Relaxed structures from a DFT study of Bi on Si's site at the antiphase boundary on (110) in SiC (F-43m)

They can include metastable forms and reference structures, such as a clean host or a free molecule. Learned potentials proposed many of the starting structures, and made any amorphous part.

A guest at one site (BiC176Si175, charge +1), relaxed in r2SCAN:
352
Lattice="6.1609 -8.7129 0 6.1609 8.7129 0 0 0 34.0665" pbc="T T T"
Si 4.55 -6.329 0.672
Bi 7.701 -6.332 0.669
C 5.959 -5.092 0.679
Si 1.54 -1.971 0.671
Si 4.618 -1.963 0.672
Si 7.701 -1.969 0.672
Si 10.784 -1.963 0.672
C 3.076 -0.871 0.678
C 6.161 -0.881 0.679
C 9.241 -0.881 0.678
Si 4.691 2.384 0.672
Si 7.701 2.385 0.671
C 6.19 3.487 0.678
C 9.213 3.487 0.678
C 3.282 3.621 0.679
C 6.165 7.842 0.678
Si 3.071 -4.14 2.234
C 7.701 -3.059 2.21
C 4.598 -3.029 2.226
Si 6.166 0.205 2.231
Si 9.236 0.204 2.231
C 4.619 1.299 2.21
C 7.701 1.298 2.209
C 10.783 1.299 2.21
Si 6.17 4.572 2.234
C 4.644 5.684 2.226
C 7.701 5.665 2.214
Si 6.124 -8.555 2.271
Si 6.125 -4.096 2.268
Si 9.277 -4.096 2.268
Si 3.117 0.158 2.271
C 1.54 1.156 2.42
Si 7.701 2.385 3.75
Si 4.616 -6.327 3.754
Si 7.701 -6.326 3.831
C 6.161 -5.239 3.783
Si 1.54 -1.978 3.765
Si 4.621 -1.971 3.776
Si 7.701 -1.967 3.758
Si 10.781 -1.971 3.776
C 3.089 -0.901 3.817
C 6.161 -0.883 3.785
C 9.242 -0.883 3.785
Si 4.625 2.386 3.754
C 3.08 3.473 3.782
C 6.161 3.475 3.78
C 9.241 3.475 3.78
C 6.152 7.812 3.817
Si 3.081 -4.148 5.346
C 4.625 -3.071 5.272
C 7.701 -3.063 5.264
Si 6.163 0.215 5.344
Si 9.24 0.214 5.344
C 1.54 1.29 5.312
C 4.62 1.295 5.263
C 7.701 1.296 5.26
C 10.782 1.295 5.263
Si 6.16 4.564 5.346
C 4.617 5.642 5.272
C 7.701 5.644 5.269
Si 6.158 -8.502 5.363
Si 6.162 -4.145 5.354
Si 9.24 -4.145 5.354
Si 3.084 0.211 5.363
Si 4.62 -6.339 6.796
Si 7.701 -6.336 6.828
Si 1.54 -1.984 6.798
Si 4.623 -1.984 6.8
Si 7.701 -1.981 6.795
Si 10.779 -1.984 6.8
Si 4.621 2.374 6.796
Si 7.701 2.373 6.793
C 6.162 -5.245 6.925
C 3.082 -0.891 6.927
C 6.161 -0.886 6.917
C 9.241 -0.887 6.917
C 3.08 3.468 6.925
C 6.161 3.467 6.919
C 9.242 3.467 6.919
C 6.159 7.822 6.927
C 6.161 -4.556 8.409
C 3.081 -0.203 8.41
C 6.161 -0.201 8.404
C 9.241 -0.201 8.404
C 3.08 4.157 8.409
C 6.161 4.155 8.404
C 9.242 4.156 8.404
C 6.161 8.51 8.41
Si 4.621 -3.465 8.543
Si 7.701 -3.463 8.542
Si 4.62 0.891 8.541
Si 7.701 0.891 8.539
Si 10.782 0.891 8.541
Si 4.62 5.247 8.543
Si 7.701 5.247 8.541
Si 1.54 0.888 8.556
Si 6.161 -5.658 9.992
Si 3.08 -1.303 9.992
Si 6.161 -1.301 9.989
Si 9.242 -1.301 9.988
Si 3.08 3.055 9.992
Si 6.161 3.055 9.988
Si 9.241 3.055 9.988
Si 6.161 7.41 9.992
C 4.621 -2.383 10.06
C 7.701 -2.381 10.059
C 1.54 1.974 10.068
C 4.621 1.974 10.058
C 7.701 1.974 10.057
C 10.782 1.974 10.058
C 4.621 6.33 10.06
C 7.701 6.329 10.059
C 6.161 -4.56 11.536
C 3.08 -0.205 11.536
C 6.161 -0.204 11.534
C 9.241 -0.204 11.534
C 3.08 4.153 11.536
C 6.161 4.152 11.534
C 9.241 4.152 11.534
C 6.161 8.508 11.536
Si 4.621 -3.475 11.575
Si 7.701 -3.474 11.575
Si 1.54 0.881 11.58
Si 4.62 0.882 11.574
Si 7.701 0.882 11.573
Si 10.782 0.882 11.574
Si 4.621 5.238 11.575
Si 7.701 5.237 11.575
Si 6.161 -5.655 13.089
C 4.621 -2.385 13.102
C 7.701 -2.385 13.102
Si 3.081 -1.299 13.089
Si 6.161 -1.298 13.088
Si 9.241 -1.298 13.088
C 1.54 1.971 13.105
C 4.62 1.971 13.102
C 7.701 1.971 13.101
C 10.782 1.971 13.102
Si 3.08 3.058 13.09
Si 6.161 3.058 13.088
Si 9.241 3.058 13.088
C 4.621 6.328 13.102
C 7.701 6.327 13.102
Si 6.161 7.414 13.089
C 6.161 -4.562 14.628
Si 4.621 -3.474 14.636
Si 7.701 -3.474 14.636
C 3.08 -0.206 14.628
C 6.161 -0.206 14.627
C 9.241 -0.206 14.627
Si 1.54 0.882 14.638
Si 4.62 0.882 14.636
Si 7.701 0.882 14.636
Si 10.782 0.882 14.636
C 6.161 4.15 14.627
C 3.08 4.151 14.628
C 9.241 4.15 14.627
Si 4.621 5.239 14.636
Si 7.701 5.239 14.636
C 6.161 8.507 14.628
Si 6.161 -5.654 16.171
C 4.621 -2.385 16.17
C 7.701 -2.385 16.169
Si 3.08 -1.298 16.171
Si 6.161 -1.297 16.17
Si 9.241 -1.297 16.17
C 1.54 1.971 16.17
C 4.621 1.971 16.169
C 7.701 1.971 16.169
C 10.782 1.971 16.169
Si 3.08 3.059 16.171
Si 6.161 3.059 16.17
Si 9.241 3.059 16.17
C 4.621 6.328 16.17
C 7.701 6.328 16.169
Si 6.161 7.415 16.171
C 6.161 -4.563 17.712
Si 4.621 -3.474 17.705
Si 7.701 -3.474 17.705
C 3.08 -0.206 17.712
C 6.161 -0.206 17.712
C 9.241 -0.206 17.712
Si 1.54 0.882 17.705
Si 4.621 0.882 17.705
Si 7.701 0.882 17.705
Si 10.782 0.882 17.705
C 3.08 4.15 17.712
C 6.161 4.15 17.712
C 9.241 4.15 17.712
Si 4.621 5.239 17.705
Si 7.701 5.239 17.705
C 6.161 8.507 17.712
C 4.621 -2.385 19.237
C 7.701 -2.385 19.237
C 1.54 1.971 19.236
C 4.621 1.971 19.237
C 7.701 1.971 19.237
C 10.782 1.971 19.237
C 4.621 6.328 19.237
C 7.701 6.327 19.237
Si 6.161 -5.655 19.252
Si 3.08 -1.298 19.252
Si 6.161 -1.298 19.253
Si 9.241 -1.298 19.253
Si 3.08 3.058 19.252
Si 6.161 3.058 19.253
Si 9.241 3.058 19.253
Si 6.161 7.414 19.252
C 6.161 -4.561 20.804
Si 4.621 -3.475 20.766
Si 7.701 -3.475 20.766
C 3.08 -0.205 20.804
C 6.161 -0.204 20.804
C 9.241 -0.204 20.805
Si 1.54 0.881 20.764
Si 4.62 0.882 20.766
Si 7.701 0.882 20.767
Si 10.782 0.882 20.766
C 3.08 4.152 20.804
C 6.161 4.152 20.804
C 9.241 4.152 20.804
Si 4.621 5.238 20.766
Si 7.701 5.238 20.766
C 6.161 8.508 20.803
C 4.621 -2.382 22.279
C 7.701 -2.382 22.28
C 1.54 1.974 22.276
C 4.621 1.974 22.28
C 7.701 1.974 22.281
C 10.782 1.974 22.28
C 4.621 6.33 22.279
C 7.701 6.33 22.28
Si 6.161 -5.658 22.35
Si 3.08 -1.302 22.35
Si 6.161 -1.301 22.352
Si 9.241 -1.301 22.352
Si 3.08 3.055 22.35
Si 6.161 3.055 22.352
Si 9.241 3.055 22.352
Si 6.161 7.411 22.35
Si 4.621 -3.465 23.798
Si 7.701 -3.465 23.798
Si 1.54 0.891 23.794
Si 4.62 0.891 23.799
Si 7.701 0.891 23.8
Si 10.782 0.891 23.799
Si 4.62 5.247 23.798
Si 7.701 5.247 23.798
C 6.161 -4.557 23.931
C 3.08 -0.201 23.931
C 6.161 -0.201 23.933
C 9.241 -0.201 23.934
C 3.08 4.156 23.931
C 6.161 4.155 23.933
C 9.242 4.155 23.933
C 6.161 8.511 23.93
C 6.161 -5.245 25.415
C 3.081 -0.89 25.414
C 6.161 -0.888 25.418
C 9.241 -0.888 25.419
C 3.08 3.468 25.415
C 6.161 3.467 25.418
C 9.241 3.467 25.418
C 6.16 7.823 25.414
Si 4.621 -6.339 25.543
Si 7.701 -6.338 25.532
Si 1.54 -1.984 25.541
Si 4.621 -1.983 25.541
Si 7.701 -1.982 25.543
Si 10.781 -1.983 25.541
Si 4.62 2.374 25.543
Si 7.701 2.373 25.544
Si 6.16 -8.503 26.984
Si 3.081 -4.146 26.991
Si 6.161 -4.144 26.988
Si 9.242 -4.144 26.988
Si 3.081 0.21 26.984
Si 6.161 0.212 26.992
Si 9.241 0.212 26.992
Si 6.161 4.567 26.991
C 4.621 -3.065 27.068
C 7.701 -3.063 27.072
C 1.54 1.289 27.054
C 4.62 1.292 27.071
C 7.701 1.292 27.073
C 10.782 1.292 27.071
C 4.62 5.648 27.068
C 7.701 5.647 27.07
Si 7.701 -6.328 28.549
C 6.162 -5.243 28.543
C 3.082 -0.888 28.54
C 3.079 3.47 28.543
C 6.161 3.47 28.549
C 9.242 3.47 28.549
C 6.16 7.824 28.54
Si 4.62 -6.328 28.577
Si 1.54 -1.975 28.575
Si 4.622 -1.974 28.574
Si 7.701 -1.97 28.578
Si 10.78 -1.974 28.574
C 6.161 -0.884 28.55
C 9.242 -0.884 28.551
Si 4.621 2.385 28.577
Si 7.701 2.384 28.58
Si 6.158 -8.506 30.077
Si 3.081 -4.152 30.094
Si 6.163 -4.149 30.086
Si 9.24 -4.149 30.086
C 4.625 -3.068 30.11
C 7.701 -3.061 30.119
Si 3.084 0.207 30.077
Si 6.162 0.21 30.096
Si 9.24 0.21 30.096
C 1.54 1.293 30.072
C 4.62 1.297 30.119
C 7.701 1.298 30.121
C 10.782 1.297 30.119
Si 6.16 4.561 30.094
C 4.617 5.645 30.11
C 7.701 5.647 30.113
Si 4.616 -6.329 31.648
Si 7.701 -6.328 31.573
C 6.161 -5.239 31.65
Si 1.54 -1.98 31.637
Si 4.622 -1.973 31.627
Si 7.701 -1.969 31.645
Si 10.781 -1.973 31.627
C 3.09 -0.9 31.614
C 6.161 -0.882 31.647
C 9.241 -0.882 31.647
Si 4.625 2.384 31.648
C 3.08 3.474 31.65
C 6.152 7.812 31.614
Si 7.701 2.384 31.652
C 6.161 3.476 31.651
C 9.241 3.476 31.651
C 1.54 1.152 32.986
Si 6.123 -8.557 33.152
Si 3.071 -4.142 33.189
Si 6.125 -4.097 33.156
Si 9.277 -4.097 33.156
C 7.701 -3.06 33.197
C 4.598 -3.03 33.181
Si 3.118 0.156 33.152
Si 6.166 0.203 33.192
Si 9.236 0.203 33.192
C 4.619 1.298 33.197
C 7.701 1.297 33.198
C 10.783 1.298 33.197
Si 6.17 4.571 33.189
C 4.644 5.683 33.181
C 7.701 5.664 33.193

A guest at one site (BiC176Si175, charge +1), relaxed in r2SCAN:
352
Lattice="6.1609 -8.7129 0 6.1609 8.7129 0 0 0 34.0665" pbc="T T T"
Si 4.621 -6.328 0.669
Si 7.701 -6.328 0.669
C 6.161 -5.239 0.676
Si 1.54 -1.971 0.669
Si 4.621 -1.971 0.669
Si 7.701 -1.971 0.669
Si 10.782 -1.971 0.669
C 3.08 -0.883 0.677
C 6.161 -0.882 0.677
C 9.241 -0.883 0.677
Si 4.621 2.385 0.669
Si 7.701 2.385 0.669
C 3.08 3.474 0.677
C 6.161 3.474 0.677
C 9.241 3.474 0.677
C 6.161 7.83 0.677
Si 6.161 -8.504 2.217
Si 3.081 -4.147 2.217
Si 6.161 -4.147 2.215
Si 9.241 -4.147 2.217
C 4.621 -3.06 2.202
C 7.701 -3.06 2.202
Si 3.08 0.209 2.217
Si 6.161 0.21 2.217
Si 9.241 0.209 2.217
C 1.54 1.296 2.202
C 4.621 1.297 2.203
C 7.701 1.297 2.203
C 10.782 1.296 2.202
Si 6.161 4.566 2.217
C 4.621 5.653 2.203
C 7.701 5.653 2.203
Si 4.621 -6.327 3.73
Si 7.701 -6.327 3.73
Si 1.54 -1.971 3.731
Si 4.621 -1.97 3.73
Si 7.701 -1.97 3.729
Si 10.782 -1.971 3.731
Si 4.621 2.386 3.731
Si 7.701 2.386 3.731
C 6.161 -5.241 3.767
C 3.08 -0.884 3.769
C 6.161 -0.884 3.769
C 9.241 -0.884 3.769
C 3.08 3.472 3.77
C 6.161 3.472 3.77
C 9.242 3.472 3.77
C 6.161 7.828 3.77
C 4.621 -3.062 5.243
C 7.701 -3.062 5.243
C 1.54 1.293 5.244
C 4.621 1.294 5.246
C 7.701 1.294 5.246
C 10.782 1.293 5.244
C 4.621 5.65 5.246
C 7.701 5.65 5.246
Si 6.161 -8.501 5.316
Si 3.081 -4.144 5.316
Si 6.161 -4.143 5.311
Si 9.241 -4.144 5.316
Si 3.081 0.213 5.315
Si 6.161 0.213 5.316
Si 9.241 0.213 5.315
Si 6.161 4.569 5.317
Si 4.621 -6.336 6.761
Si 7.701 -6.336 6.761
Si 1.541 -1.98 6.764
Si 4.621 -1.979 6.761
Si 7.702 -1.979 6.761
Si 10.782 -1.98 6.764
Si 4.621 2.377 6.764
Si 7.701 2.377 6.764
C 6.161 -5.244 6.888
C 3.08 -0.887 6.897
C 6.161 -0.887 6.898
C 9.242 -0.887 6.897
C 3.08 3.468 6.899
C 6.161 3.469 6.9
C 9.242 3.468 6.899
C 6.161 7.824 6.899
C 6.161 -4.556 8.368
C 3.08 -0.2 8.381
C 6.161 -0.199 8.382
C 9.242 -0.2 8.381
C 3.081 4.156 8.384
C 6.161 4.156 8.386
C 9.242 4.156 8.384
C 6.161 8.511 8.385
Si 4.62 -3.462 8.502
Si 7.702 -3.462 8.502
Si 1.54 0.893 8.505
Si 4.621 0.895 8.509
Si 7.702 0.895 8.509
Si 10.782 0.893 8.505
Si 4.621 5.25 8.509
Si 7.701 5.25 8.509
Si 6.161 -5.657 9.929
C 4.62 -2.378 10.029
C 7.703 -2.378 10.029
Si 3.079 -1.298 9.952
Si 6.161 -1.297 9.953
Si 9.244 -1.298 9.952
C 1.539 1.977 10.033
C 4.621 1.976 10.038
C 7.702 1.976 10.038
C 10.783 1.977 10.033
Si 3.081 3.056 9.956
Si 6.161 3.056 9.959
Si 9.241 3.056 9.956
C 4.621 6.33 10.04
C 7.702 6.33 10.04
Si 6.161 7.41 9.957
C 6.161 -4.558 11.471
Si 4.618 -3.473 11.528
Si 7.705 -3.473 11.528
C 3.077 -0.198 11.508
C 6.161 -0.199 11.512
C 9.246 -0.198 11.508
Si 1.539 0.883 11.537
Si 4.621 0.886 11.545
Si 7.702 0.886 11.545
Si 10.783 0.883 11.537
C 6.161 4.15 11.52
C 3.081 4.151 11.517
C 9.242 4.151 11.517
Si 4.623 5.237 11.547
Si 7.7 5.237 11.547
C 6.161 8.508 11.517
Si 6.161 -5.655 12.988
Si 3.08 -1.297 13.043
Si 9.243 -1.297 13.043
C 4.612 -2.367 13.055
C 7.711 -2.367 13.055
Si 6.161 -1.289 13.053
C 1.54 1.971 13.089
C 4.622 1.969 13.091
C 7.701 1.969 13.091
C 10.783 1.971 13.089
Si 3.085 3.059 13.064
Si 6.161 3.059 13.069
Si 9.238 3.059 13.064
C 4.621 6.327 13.087
C 7.702 6.327 13.087
Si 6.161 7.412 13.061
C 6.161 -4.422 14.409
Si 4.584 -3.423 14.583
Si 7.739 -3.423 14.583
C 3.104 -0.237 14.603
C 6.161 -0.218 14.616
C 9.219 -0.237 14.603
Si 1.576 0.831 14.586
Si 10.746 0.831 14.586
Si 4.63 0.876 14.619
Si 7.693 0.876 14.619
C 3.08 4.148 14.62
C 6.161 4.149 14.621
C 9.243 4.148 14.62
Si 4.626 5.244 14.622
Si 7.696 5.244 14.622
C 6.161 8.506 14.62
Bi 6.161 -5.648 16.168
C 4.626 -2.397 16.168
C 7.697 -2.397 16.168
Si 3.084 -1.305 16.168
Si 6.162 -1.297 16.168
Si 9.239 -1.305 16.168
C 1.743 1.824 16.168
C 10.58 1.824 16.168
C 4.65 1.958 16.168
C 7.673 1.958 16.168
Si 3.152 3.06 16.168
Si 6.162 3.06 16.168
Si 9.171 3.06 16.168
C 4.621 6.326 16.168
C 7.702 6.327 16.168
Si 6.161 7.414 16.168
C 3.104 -0.237 17.733
C 6.162 -0.218 17.72
C 9.219 -0.237 17.733
Si 4.63 0.876 17.717
Si 7.693 0.876 17.717
C 3.08 4.148 17.716
C 6.162 4.149 17.715
C 9.243 4.148 17.716
Si 4.626 5.244 17.714
Si 7.696 5.244 17.714
C 6.161 8.506 17.716
Si 4.584 -3.423 17.753
Si 7.738 -3.423 17.753
Si 1.576 0.831 17.75
Si 10.747 0.831 17.75
C 6.161 -4.422 17.927
C 1.54 1.971 19.246
C 4.622 1.969 19.245
C 7.701 1.969 19.245
C 10.783 1.971 19.247
C 4.621 6.327 19.249
C 7.702 6.327 19.249
Si 6.162 -5.656 19.348
C 4.612 -2.367 19.281
C 7.711 -2.367 19.281
Si 3.08 -1.297 19.293
Si 6.162 -1.289 19.282
Si 9.243 -1.297 19.293
Si 3.085 3.059 19.272
Si 6.162 3.059 19.267
Si 9.238 3.059 19.272
Si 6.161 7.411 19.275
Si 4.618 -3.473 20.808
Si 7.705 -3.473 20.808
C 3.077 -0.198 20.828
C 6.162 -0.199 20.824
C 9.246 -0.198 20.827
Si 1.539 0.883 20.799
Si 4.621 0.886 20.791
Si 7.702 0.886 20.791
Si 10.784 0.883 20.799
C 6.161 4.15 20.816
C 3.081 4.151 20.819
C 9.242 4.151 20.819
Si 4.623 5.237 20.789
Si 7.7 5.237 20.789
C 6.162 8.508 20.819
C 6.161 -4.558 20.865
C 4.62 -2.378 22.307
C 7.703 -2.378 22.307
C 1.539 1.977 22.303
C 4.621 1.976 22.298
C 7.702 1.976 22.297
C 10.783 1.977 22.303
C 4.621 6.33 22.296
C 7.702 6.33 22.296
Si 6.161 -5.657 22.407
Si 3.079 -1.298 22.384
Si 6.161 -1.297 22.383
Si 9.244 -1.298 22.384
Si 3.081 3.056 22.38
Si 6.161 3.056 22.377
Si 9.241 3.056 22.38
Si 6.161 7.41 22.379
Si 4.62 -3.462 23.834
Si 7.702 -3.462 23.834
Si 1.54 0.893 23.83
Si 4.621 0.895 23.827
Si 7.702 0.895 23.827
Si 10.782 0.893 23.831
Si 4.621 5.25 23.826
Si 7.701 5.25 23.827
C 6.161 -4.556 23.968
C 3.08 -0.2 23.955
C 6.161 -0.199 23.954
C 9.242 -0.2 23.955
C 3.081 4.156 23.952
C 6.161 4.156 23.95
C 9.242 4.156 23.952
C 6.161 8.511 23.951
C 6.161 -5.244 25.447
C 3.081 -0.887 25.439
C 6.161 -0.887 25.438
C 9.242 -0.887 25.439
C 3.08 3.468 25.437
C 6.161 3.469 25.436
C 9.242 3.468 25.437
C 6.161 7.824 25.437
Si 4.622 -6.336 25.575
Si 7.701 -6.336 25.575
Si 1.541 -1.98 25.572
Si 4.621 -1.979 25.575
Si 7.702 -1.979 25.575
Si 10.782 -1.98 25.572
Si 4.621 2.377 25.572
Si 7.702 2.377 25.572
Si 6.161 -8.501 27.02
Si 3.081 -4.144 27.02
Si 6.161 -4.143 27.025
Si 9.241 -4.144 27.02
Si 3.081 0.213 27.021
Si 6.161 0.213 27.02
Si 9.242 0.213 27.021
Si 6.161 4.569 27.019
C 4.621 -3.062 27.093
C 7.701 -3.062 27.093
C 1.541 1.293 27.092
C 4.621 1.294 27.09
C 7.701 1.294 27.09
C 10.782 1.293 27.092
C 4.621 5.65 27.09
C 7.701 5.65 27.09
Si 4.621 -6.327 28.606
Si 7.701 -6.327 28.606
C 6.161 -5.241 28.569
Si 1.54 -1.971 28.605
Si 4.621 -1.97 28.606
Si 7.701 -1.97 28.606
Si 10.782 -1.971 28.605
C 3.081 -0.884 28.567
C 6.161 -0.884 28.567
C 9.242 -0.884 28.567
Si 4.621 2.386 28.605
Si 7.701 2.386 28.605
C 3.08 3.472 28.566
C 6.161 3.472 28.565
C 9.242 3.472 28.566
C 6.161 7.828 28.566
Si 6.161 -8.504 30.119
Si 3.081 -4.147 30.119
Si 6.161 -4.147 30.121
Si 9.241 -4.147 30.119
C 4.621 -3.06 30.134
C 7.701 -3.06 30.134
Si 3.08 0.209 30.119
Si 6.161 0.21 30.119
Si 9.241 0.209 30.119
C 1.54 1.296 30.134
C 4.621 1.297 30.133
C 7.701 1.297 30.133
C 10.782 1.296 30.134
Si 6.161 4.566 30.119
C 4.621 5.653 30.133
C 7.701 5.653 30.133
Si 4.621 -6.328 31.667
Si 7.701 -6.328 31.667
C 6.161 -5.239 31.66
Si 1.54 -1.971 31.667
Si 4.621 -1.971 31.667
Si 7.701 -1.971 31.667
Si 10.782 -1.971 31.667
C 3.08 -0.883 31.659
C 6.161 -0.882 31.659
C 9.241 -0.883 31.659
Si 4.621 2.385 31.667
Si 7.701 2.385 31.667
C 3.08 3.474 31.659
C 6.161 3.474 31.659
C 9.241 3.474 31.659
C 6.161 7.83 31.659
Si 6.161 -8.505 33.201
Si 3.08 -4.148 33.201
Si 6.161 -4.148 33.201
Si 9.241 -4.148 33.201
C 4.621 -3.06 33.201
C 7.701 -3.06 33.201
Si 3.08 0.208 33.201
Si 6.161 0.209 33.201
Si 9.241 0.208 33.201
C 1.54 1.296 33.201
C 4.621 1.296 33.201
C 7.701 1.296 33.201
C 10.782 1.296 33.201
Si 6.161 4.565 33.201
C 4.621 5.653 33.201
C 7.701 5.653 33.201
